Relaxed structures: amorphous B42H23Si23N12 at 1.703 g/cm³

A learned potential made each cell by melting and quenching, and DFT then relaxed it at 0 K.

A cell of the glass, at a fixed density (B49H27N14Si27), relaxed in r2SCAN+rVV10:
117
Lattice="11.3796 0 0 0 11.3796 0 0 0 11.3796" pbc="T T T"
H 5.212 4.192 0.111
B 3.327 2.388 0.239
Si 9.147 8.277 0.236
Si 3.992 10.167 0.246
H 3.401 7.359 0.407
H 1.059 9.346 0.377
B 0.856 6.765 0.647
Si 5.947 8.839 0.555
B 2.689 3.943 0.744
B 5.698 0.517 0.781
B 4.448 3.653 0.846
B 1.786 2.48 1.123
Si 7.36 7.068 1.183
B 4.64 1.947 1.387
H 8.488 1.257 1.474
N 8.177 3.903 1.494
Si 9.211 10.271 1.48
B 4.401 0.154 1.722
B 2.981 1.251 1.67
H 0.814 6.701 1.832
B 2.998 10.822 1.832
B 7.955 5.272 1.874
B 3.551 4.594 2.109
Si 6.75 10.553 2.075
H 3.742 5.761 2.199
B 1.883 3.847 2.303
N 8.787 1.631 2.364
H 2.131 10.318 2.464
B 8.601 3.017 2.595
B 4.759 3.37 2.579
H 0.92 4.484 2.578
B 2.12 2.185 2.88
N 10.07 10.878 2.943
B 3.877 1.951 3.089
H 5.786 3.681 3.094
N 8.331 5.752 3.185
B 7.792 7.073 3.189
B 9.522 0.824 3.29
H 4.931 8.206 3.3
B 3.178 3.531 3.486
H 1.314 1.661 3.583
H 0.332 9.436 3.707
B 11.117 10.463 3.814
N 8.87 3.501 3.923
B 8.865 4.892 4.231
N 7.479 7.985 4.225
H 3.62 6.685 4.286
B 6.53 10.441 4.347
H 9.98 7.255 4.522
Si 5.77 8.492 4.482
N 9.793 1.332 4.592
Si 4.487 0.976 4.752
B 7.76 9.197 4.882
B 9.278 2.598 4.997
H 6.6 2.77 5.11
Si 11.132 0.497 5.365
B 4.096 6.51 5.365
B 6.273 0.236 5.523
Si 3.195 3.798 5.519
N 9.254 5.358 5.52
B 9.637 6.755 5.56
B 6.005 1.991 5.785
N 5.145 7.478 5.811
N 3.686 5.375 6.106
Si 1.219 2.168 6.41
B 4.35 2.414 6.389
N 9.139 2.973 6.398
Si 3.055 0.694 6.518
B 8.904 4.429 6.634
Si 8.877 9.166 6.63
N 9.63 7.603 6.696
B 6.801 1.032 7.064
H 4.064 5.315 7.051
B 5.713 7.386 7.13
Si 5.754 10.615 7.267
Si 10.181 11.075 7.328
H 1.137 7.051 7.406
Si 8.724 1.608 7.497
B 5.719 2.37 7.502
H 9.471 7.118 7.577
N 8.312 4.926 7.78
H 5.372 6.487 7.842
B 4.196 1.73 8.047
H 6.14 3.382 7.964
Si 6.954 8.797 7.965
B 4.025 11.295 8.113
B 5.662 0.86 8.516
B 1.066 6.96 8.589
H 0.852 4.395 8.827
Si 0.913 2.052 8.889
H 9.915 6.295 8.912
B 7.927 4.887 9.005
H 3.451 5.927 9.133
H 2.758 8.83 9.131
H 11.051 9.075 9.064
Si 0.315 11.092 9.232
B 0.892 5.423 9.433
B 10.927 6.542 9.459
Si 2.731 10.574 9.525
Si 3.089 2.025 9.633
B 2.423 6.332 9.578
B 0.229 8.15 9.59
B 1.963 8.014 9.692
Si 8.644 1.674 9.96
Si 7.404 9.471 10.223
Si 6.602 0.441 10.315
N 7.58 4.895 10.306
B 11.32 5.659 10.938
H 2.357 4.491 11.028
B 1.686 5.596 10.994
B 10.883 7.398 11.01
Si 10.192 0.247 11.085
Si 0.317 1.964 11.191
Si 8.154 3.638 11.172
B 2.397 7.172 11.18
B 1.026 8.31 11.168
H 10.637 4.767 11.372

A cell of the glass, at a fixed density (B49H27N14Si27), relaxed in r2SCAN+rVV10:
117
Lattice="11.3796 0 0 0 11.3796 0 0 0 11.3796" pbc="T T T"
H 9.794 5.21 0.119
N 1.074 9.212 0.156
B 5.197 9.356 0.22
B 7.998 0.156 0.336
Si 0.09 0.663 0.309
H 7.597 8.076 0.479
B 2.328 8.578 0.643
H 3.642 10.987 0.592
Si 4.869 5.939 0.652
Si 3.643 2.783 0.875
H 11.114 1.896 1.051
B 0.784 10.326 1.075
H 2.827 1.635 1.354
N 3.229 5.856 1.369
B 2.677 4.547 1.619
H 5.273 9.689 1.576
H 7.102 3.836 2.006
H 1.568 4.322 2.015
N 2.324 8.166 2.041
B 7.508 11.32 2.017
H 8.187 8.764 2.129
H 5.337 1.413 2.211
B 2.75 6.854 2.371
B 6.077 10.316 2.414
Si 6.108 4.842 2.481
N 1.085 10.234 2.486
B 7.671 9.652 2.722
B 6.019 0.652 2.825
H 0.498 0.999 3.039
B 1.634 8.996 3
Si 4.146 3.742 3.121
H 9.803 11.022 3.224
H 8.107 2.159 3.352
B 8.626 10.99 3.383
B 0.726 11.274 3.427
B 7.617 1.076 3.466
N 2.566 6.453 3.773
B 6.281 9.332 3.831
H 9.682 7.382 3.91
H 5.79 8.249 3.947
B 5.265 10.824 3.905
H 4.083 10.729 4.064
B 3.01 5.156 4.153
Si 7.266 5.648 4.439
N 1.487 8.641 4.401
B 7.87 9.798 4.441
B 6.256 0.782 4.65
B 1.916 7.309 4.778
N 0.671 10.996 4.838
B 7.888 0.108 4.945
H 10.023 3.888 4.917
H 2.325 1.955 5.104
Si 8.723 7.363 5.055
Si 3.441 2.927 5.209
H 8.608 9.089 5.161
B 6.441 10.449 5.184
H 11.306 1.744 5.282
B 0.934 9.656 5.316
N 2.756 4.583 5.443
B 0.206 0.678 5.739
Si 9.045 4.68 5.712
H 8.558 0.479 5.859
H 6.18 5.618 5.877
N 1.656 6.758 6.124
Si 5.374 2.053 6.197
B 1.983 5.355 6.392
N 0.667 9.352 6.712
B 9.281 6.595 6.766
Si 5.707 9.87 6.936
N 0.101 0.421 7.138
B 6.489 5.239 7.125
B 7.894 4.147 7.27
Si 0.824 7.744 7.307
H 1.537 4.843 7.385
Si 4.451 0.337 7.531
B 6.198 3.489 7.533
B 0.356 10.475 7.62
N 10.537 7.052 7.686
B 7.983 5.907 7.758
Si 5.125 7.914 8
H 10.822 2.504 8.063
H 10.764 6.156 8.177
B 11.118 1.358 8.271
H 9.166 9.201 8.312
B 5.264 4.794 8.386
B 6.339 6.358 8.401
B 7.541 2.998 8.544
Si 6.643 11.276 8.53
Si 9.25 4.416 8.777
B 7.888 1.384 8.891
N 1.516 7.919 8.897
Si 9.777 8.086 9.088
N 0.229 10.391 9.074
B 9.424 0.891 9.296
Si 3.528 5.285 9.282
Si 3.214 7.657 9.344
B 6.049 3.6 9.435
B 10.878 0.175 9.649
Si 3.539 0.488 9.633
Si 1.384 1.55 9.789
Si 8.106 6.643 9.789
Si 0.491 8.92 9.924
B 5.475 5.321 10.042
B 6.12 7.09 9.967
Si 5.134 2.076 10.469
Si 2.131 3.75 10.504
B 6.853 0.973 10.57
B 8.429 1.542 10.641
Si 7.838 3.479 10.599
Si 6.754 10.266 10.595
B 8.825 5.118 10.802
B 9.574 0.267 10.863
H 0.989 4.605 10.941
B 3.674 8.626 11.017
B 3.973 10.408 10.951
B 6.739 8.315 11.064
B 5.156 7.7 11.336

A cell of the glass, at a fixed density (B49H27N14Si27), relaxed in r2SCAN+rVV10:
117
Lattice="11.3796 0 0 0 11.3796 0 0 0 11.3796" pbc="T T T"
B 5.331 1.43 0.075
B 10.323 10.734 0.102
Si 1.703 2.849 0.171
H 8.605 8.166 0.18
B 6.348 11.007 0.349
Si 1.395 10.377 0.373
B 4.987 9.798 0.477
H 8.124 3.041 0.598
N 2.872 3.99 0.734
H 10.651 6.23 0.73
B 9.532 0.59 0.788
N 5.306 2.768 0.751
B 4.329 3.854 0.886
B 4.461 0.001 0.986
H 4.955 8.931 1.292
B 0.36 3.24 1.55
N 5.022 4.844 1.725
B 2.191 4.894 1.654
Si 7.872 11.036 1.674
N 0.728 4.582 1.952
Si 10.624 1.72 2.075
H 7.426 5.954 2.101
Si 5.984 3.489 2.227
N 2.881 5.946 2.312
B 4.344 5.939 2.333
H 2.542 8.531 2.315
Si 1.279 0.212 2.435
Si 11.025 5.833 2.377
B 8.174 5.143 2.572
N 7.707 3.815 2.679
H 6.029 7.008 2.75
Si 3.719 0.383 2.853
N 5.045 7.008 3.001
N 9.466 5.713 3.083
N 0.481 7.16 3.051
Si 2.222 7.317 3.103
Si 8.599 2.366 3.202
N 9.66 8.229 3.404
B 11.103 8.35 3.415
Si 8.698 9.705 3.431
Si 6.967 0.814 3.569
B 9.035 6.985 3.691
Si 5.06 2.1 3.839
H 9.721 10.681 3.83
Si 0.69 10.049 4.118
H 9.465 1.016 4.499
Si 4.652 7.828 4.471
H 0.847 2.247 4.622
N 2.95 7.474 4.681
N 7.579 9.264 4.713
Si 4.326 10.236 4.675
Si 7.578 7.622 5.134
Si 6.707 10.678 5.336
B 10.105 0.997 5.497
Si 2.265 8.932 5.493
B 0.335 1.695 5.551
N 5.951 7.282 5.575
B 0.091 11.29 5.601
H 9.897 3.508 6.083
H 5.743 6.441 6.111
Si 5.312 2.346 6.207
H 9.348 9.995 6.298
B 10.345 2.455 6.431
B 10.008 10.954 6.539
H 2.458 0.565 6.635
H 8.709 7.411 6.635
Si 4.436 0.242 6.663
B 1.226 0.706 6.702
B 9.258 1.135 7.025
Si 7.168 0.959 7.05
H 11.061 5.366 7.145
B 0.565 2.273 7.213
B 0.209 10.768 7.304
H 1.265 3.198 7.49
Si 0.975 8.928 7.606
B 9.261 7.17 7.824
H 8.19 4.787 7.977
B 10.552 5.948 8.048
B 10.447 1.944 8.134
H 6.487 9.174 8.138
B 10.195 0.15 8.201
B 0.441 0.849 8.281
B 10.905 7.668 8.355
B 8.847 5.611 8.544
H 2.062 8.896 8.624
B 4.793 11.017 8.555
B 6.404 0.288 8.819
H 6.965 7.29 9.028
B 6.139 9.935 8.985
H 4.671 2.198 9.117
B 9.376 8.383 9.07
B 8.124 7.1 9.174
B 0.1 6.401 9.519
Si 9.191 10.325 9.478
B 4.99 1.177 9.648
B 10.181 5.133 9.613
H 1.259 6.143 9.649
H 4.028 8.553 9.577
B 3.556 11.079 9.636
Si 1.701 0.401 9.701
Si 10.17 3.125 9.708
B 4.514 9.58 9.934
B 7.26 10.749 10.039
B 10.753 7.971 10.125
B 8.712 5.875 10.313
H 0.402 3.062 10.408
B 6.724 0.976 10.474
B 9.05 7.58 10.62
B 6.169 9.47 10.661
N 2.423 1.551 10.835
B 10.311 6.398 10.845
H 6.639 8.419 10.913
B 3.738 0.829 11.025
Si 8.509 1.985 11.024
H 7.969 5.244 11.003
B 11.146 9.432 10.96
B 3.476 10.473 11.251

A cell of the glass, at a fixed density (B49H27N14Si27), relaxed in r2SCAN+rVV10:
117
Lattice="11.3796 0 0 0 11.3796 0 0 0 11.3796" pbc="T T T"
B 7.887 4.865 0.029
Si 0.748 7.711 0.03
H 5.862 6.446 0.247
B 9.683 7.15 0.279
B 2.518 9.904 0.264
B 3.871 8.746 0.374
B 4.108 10.5 0.508
B 6.978 6.251 0.597
Si 8.604 11.361 0.578
Si 7.078 9.399 0.678
Si 10.119 9.437 0.737
H 9.064 2.975 0.94
B 8.019 7.616 0.906
B 9.008 4.157 1.131
Si 11.071 0.314 1.158
H 0.061 4.026 1.209
H 3.975 8.029 1.318
B 10.568 4.799 1.474
B 10.931 6.635 1.485
Si 1.009 9.742 1.501
H 4.361 11.007 1.612
B 7.433 4.897 1.769
B 9.553 7.883 1.853
H 6.583 4.113 2.055
B 7.228 6.68 2.297
H 6.17 7.075 2.704
Si 8.337 0.814 2.823
B 9.437 4.538 2.879
B 10.974 5.614 2.942
Si 6.94 10.298 2.939
Si 5.052 0.368 3.022
H 7.576 2.063 3.092
B 10.4 7.234 3.175
Si 10.597 0.824 3.405
H 0.629 5.277 3.438
B 8.016 5.6 3.385
B 8.616 7.293 3.406
H 9.491 3.506 3.476
H 3.388 7.805 3.605
H 11.135 8.03 3.82
Si 1.139 9.316 3.755
B 9.585 5.905 4.074
H 1.623 1.508 4.172
H 7.29 5.235 4.26
B 2.86 8.52 4.416
Si 3.953 10.326 4.555
B 0.575 1.27 4.704
Si 7.994 8.821 4.656
B 0.119 10.76 4.672
H 10.471 4.778 5.525
N 9.758 5.503 5.502
Si 9.941 10.03 5.713
H 7.365 11.197 5.743
H 2.488 6.886 5.75
Si 5.609 9.21 5.789
N 3.057 11.22 5.81
N 2.908 7.813 5.881
Si 1.398 10.764 6.214
B 4.377 7.651 6.287
Si 0.165 1.8 6.58
B 7.416 0.124 6.913
Si 3.552 0.947 6.927
N 4.906 6.465 6.851
B 6.391 6.466 6.949
B 9.271 0.08 6.978
N 9.886 1.474 7.029
N 5.137 1.559 7.029
Si 7.562 8.073 6.975
B 6.562 1.524 7.091
N 3.057 2.57 7.082
B 4.474 2.832 7.134
B 4.21 5.199 7.109
N 7.22 5.315 7.092
Si 8.986 5.547 7.062
Si 10.883 8.343 7.117
N 0.685 3.369 7.23
B 2.126 3.651 7.192
N 5.1 4.073 7.196
B 6.552 4.053 7.182
N 2.773 4.969 7.216
Si 1.914 8.702 7.244
N 7.259 2.798 7.252
H 2.158 5.754 7.392
N 1.008 0.525 7.508
Si 8.889 2.618 7.843
N 9.696 4.133 7.826
B 11.141 4.309 7.794
B 9.293 7.342 7.901
Si 6.478 9.878 7.919
H 0.191 5.376 8.156
B 9.927 10.196 8.173
B 8.28 10.953 8.309
H 3.25 0.368 8.421
Si 11.343 0.051 8.832
B 9.932 8.632 8.914
B 3.126 9.081 8.937
B 4.909 9.74 9.235
B 3.515 10.821 9.204
B 9.06 7.324 9.615
H 0.936 10.224 9.639
Si 8.415 1.113 9.724
H 4.751 7.178 9.833
B 2.132 10.107 9.97
B 4.295 8.249 10.072
H 5.485 0.684 10.298
H 7.224 1.803 10.29
H 10.351 5.017 10.41
B 4.764 11.127 10.386
B 10.403 8.299 10.494
Si 10.748 1.637 10.555
B 2.561 8.479 10.577
H 7.339 4.096 10.68
B 3.043 11.378 10.806
B 8.345 6.484 10.88
H 2.585 1.078 11.014
B 5.285 9.529 11.006
B 9.66 5.327 11.332

A cell of the glass, at a fixed density (B50H27N15Si27), relaxed in r2SCAN+rVV10:
119
Lattice="11.4416 0 0 0 11.4416 0 0 0 11.4416" pbc="T T T"
B 10.3 6.909 0.006
H 6.711 0.006 0.125
B 4.759 1.732 0.129
H 1.192 8.235 0.397
B 3.137 10.34 0.46
B 2.98 2.103 0.552
N 7.8 4.02 0.607
B 5.716 0.343 0.692
B 8.797 5.046 0.857
Si 4.131 6.645 1.069
H 0.657 10.353 1.123
N 11.055 6.851 1.226
H 0.658 1.729 1.334
B 1.701 10.904 1.262
B 1.728 1.19 1.372
B 0.733 7.746 1.379
H 5.276 9.435 1.422
B 4.675 10.471 1.428
B 4.273 2.573 1.585
Si 2.163 5.373 1.602
B 5.812 1.801 1.678
Si 7.52 2.849 1.913
H 8.715 1.969 1.967
Si 4.281 4.491 1.975
N 9.416 5.174 2.157
B 3.021 10.229 2.198
B 10.58 5.993 2.288
B 5.589 0.25 2.461
B 2.895 1.894 2.475
H 1.12 8.046 2.464
H 2.894 9.161 2.7
B 2.207 0.219 2.779
B 4.615 1.623 3.016
Si 5.316 6.301 3.143
H 6.503 11.234 3.068
H 2.333 2.707 3.156
B 4 11.327 3.19
N 7.646 3.868 3.368
B 8.751 4.776 3.382
B 1.267 5.673 3.468
N 11.312 5.875 3.527
H 1.493 0.221 3.73
Si 3.68 5.017 4.209
Si 6.379 4.45 4.373
H 3.809 7.799 4.414
H 9.169 1.34 4.603
H 6.697 1.38 4.601
Si 4.638 2.964 4.564
N 9.147 5.422 4.631
H 1.627 9.535 4.647
N 2.056 5.474 4.658
B 10.544 5.734 4.739
H 7.92 9.938 4.725
Si 4.275 10.542 5.088
B 3.819 8.522 5.367
B 2.415 9.599 5.539
B 8.746 0.847 5.601
B 7.053 0.856 5.603
B 7.941 10.646 5.682
N 6.923 5.242 5.837
B 8.287 5.708 5.76
H 10.64 10.543 5.784
N 11.151 5.914 6.046
Si 1.411 5.644 6.27
B 9.704 11.018 6.346
B 5.915 11.073 6.264
B 2.545 11.105 6.378
Si 4.499 2.29 6.746
B 2.682 8.258 6.669
N 8.863 6.54 6.811
Si 2.383 1.496 6.949
H 7.868 3.017 6.901
Si 4.978 7.839 6.902
B 6.058 1.139 7.016
B 7.89 1.829 6.983
H 10.584 1.902 7.041
B 9.669 1.14 7.082
B 10.281 6.456 7.052
N 2.099 6.985 7.131
N 6.596 8.49 7.095
B 6.935 9.922 7.1
Si 5.841 5.677 7.219
B 2.054 9.786 7.248
B 8.611 10.021 7.268
H 9.067 8.86 7.508
Si 1.591 3.629 7.754
Si 7.899 7.611 7.755
B 5.984 11.175 7.999
H 10.73 6.882 8.082
B 9.597 11.171 8.066
B 2.697 11.196 8.159
Si 4.597 3.983 8.274
B 7.009 1.057 8.438
B 8.673 1.141 8.535
B 7.805 10.882 8.664
H 10.45 10.768 8.819
Si 2.125 7.164 8.876
Si 0.952 9.874 8.906
Si 4.085 8.542 9.027
B 6.636 6.178 9.116
Si 4.434 10.824 9.232
N 7.81 7.269 9.377
H 6.609 1.728 9.472
H 9.041 1.797 9.464
Si 1.574 0.702 9.621
Si 0.441 2.887 9.626
Si 3.073 5.114 9.698
H 7.77 10.321 9.711
N 7.334 5.145 9.933
Si 5.601 2.865 10.15
B 8.285 6.175 10.207
Si 4.8 6.72 10.222
H 10.593 7.678 10.582
B 7.068 4.078 10.812
B 4.273 0.004 11.176
Si 1.983 3.754 11.25
H 2.998 9.347 11.248
N 9.186 6.038 11.296
B 2.475 0.451 11.389

A cell of the glass, at a fixed density (B52H28N14Si28), relaxed in r2SCAN+rVV10:
122
Lattice="11.532 0 0 0 11.532 0 0 0 11.532" pbc="T T T"
B 6.719 3.915 0.039
H 2.467 9.188 0.104
B 1.224 6.937 0.152
H 5 7.568 0.342
B 1.776 5.292 0.41
Si 4.73 1.496 0.523
N 5.164 11.289 0.534
H 4.528 4.843 0.601
N 7.722 7.386 0.611
Si 6.387 8.447 0.562
Si 9.442 1.411 0.729
H 0.269 7.344 0.731
H 0.469 10.762 0.695
B 2.79 6.723 0.858
Si 9.853 3.777 0.981
B 5.965 10.784 1.659
Si 7.697 4.304 1.782
H 0.843 2.561 1.902
Si 0.431 4.729 1.863
H 3.343 3.707 1.955
H 3.064 6.91 2.004
N 6.165 9.36 1.979
Si 8.21 6.521 2.05
N 4.534 1.864 2.254
N 6.655 0.205 2.508
Si 8.322 0.506 2.714
B 3.631 2.845 2.736
Si 10.533 6.45 2.71
B 0.948 2.787 3.094
N 7.282 7.365 3.2
B 6.694 8.741 3.178
H 1.866 0.38 3.312
H 9.074 10.881 3.278
H 1.992 5.272 3.405
Si 5.367 0.927 3.465
B 1.574 4.222 3.805
B 1.51 1.319 3.945
H 10.311 1.566 3.872
H 2.953 9.292 3.854
H 8.185 1.446 4.04
H 5.669 4.759 4.044
B 2.54 2.783 4.059
Si 7.057 4.19 4.075
B 11.376 1.976 4.206
B 0.062 3.734 4.529
Si 10.264 5.176 4.504
B 7.451 7.703 4.607
N 6.919 9.051 4.569
B 4.394 11.261 4.619
B 3.442 9.789 4.825
Si 6.777 2.057 4.956
B 1.641 3.758 5.438
B 0.628 1.032 5.471
B 2.092 2.014 5.651
Si 8.338 5.36 5.728
H 2.861 8.8 5.74
H 0.719 10.061 5.701
B 4.946 10.171 5.714
B 0.3 2.666 5.819
N 7.893 7.063 5.783
B 6.489 9.577 5.844
H 9.685 11.367 5.777
B 3.436 11.158 5.904
H 2.018 4.586 6.189
H 3.54 5.53 6.363
B 0.604 11.033 6.384
B 10.526 0.19 6.545
B 3.581 9.514 6.482
B 2.053 0.453 6.591
B 3.422 1.294 6.731
H 4.439 6.839 6.908
B 8.129 8.023 6.902
N 7.313 9.23 6.995
Si 10.344 2.392 7.073
N 3.95 5.993 7.16
Si 6.719 1.858 7.318
H 9.835 6.861 7.328
Si 8.309 3.651 7.442
H 1.001 6.639 7.793
N 9.203 7.519 7.771
B 4.683 1.463 7.876
B 11.122 10.739 7.881
H 10.685 9.639 7.981
B 10.084 0.614 8.19
B 7.013 10.108 8.24
H 1.62 3.975 8.288
Si 1.651 11.184 8.405
Si 8.089 0.339 8.541
B 3.395 5.86 8.482
Si 3.408 9.463 8.472
B 1.617 6.417 8.796
Si 5.203 11.06 8.762
B 2.101 4.782 9.02
Si 11.208 2.254 9.17
B 9.154 7.557 9.167
Si 4.846 2.874 9.313
B 11.335 0.12 9.38
B 3.119 7.64 9.545
H 5.575 6.395 9.566
Si 9.27 3.428 9.684
B 3.706 4.567 9.675
H 0.545 8.381 9.719
B 7.224 9.321 9.674
B 4.412 6.27 9.831
B 1.148 1.187 9.943
N 8.257 8.387 9.907
B 1.349 7.552 10.019
B 0.969 5.638 10.328
N 9.574 6.682 10.321
Si 7.78 1.675 10.539
Si 10.477 5.239 10.5
B 2.38 4.235 10.749
N 6.311 9.502 10.797
B 5.476 10.702 10.777
Si 2.54 2.173 10.925
B 6.013 2.575 10.926
H 7.025 4.856 10.867
B 8.496 7.437 10.949
B 3.95 7.121 11.183
Si 11.32 0.216 11.35
B 2.476 8.051 11.274
B 3.704 5.35 11.429
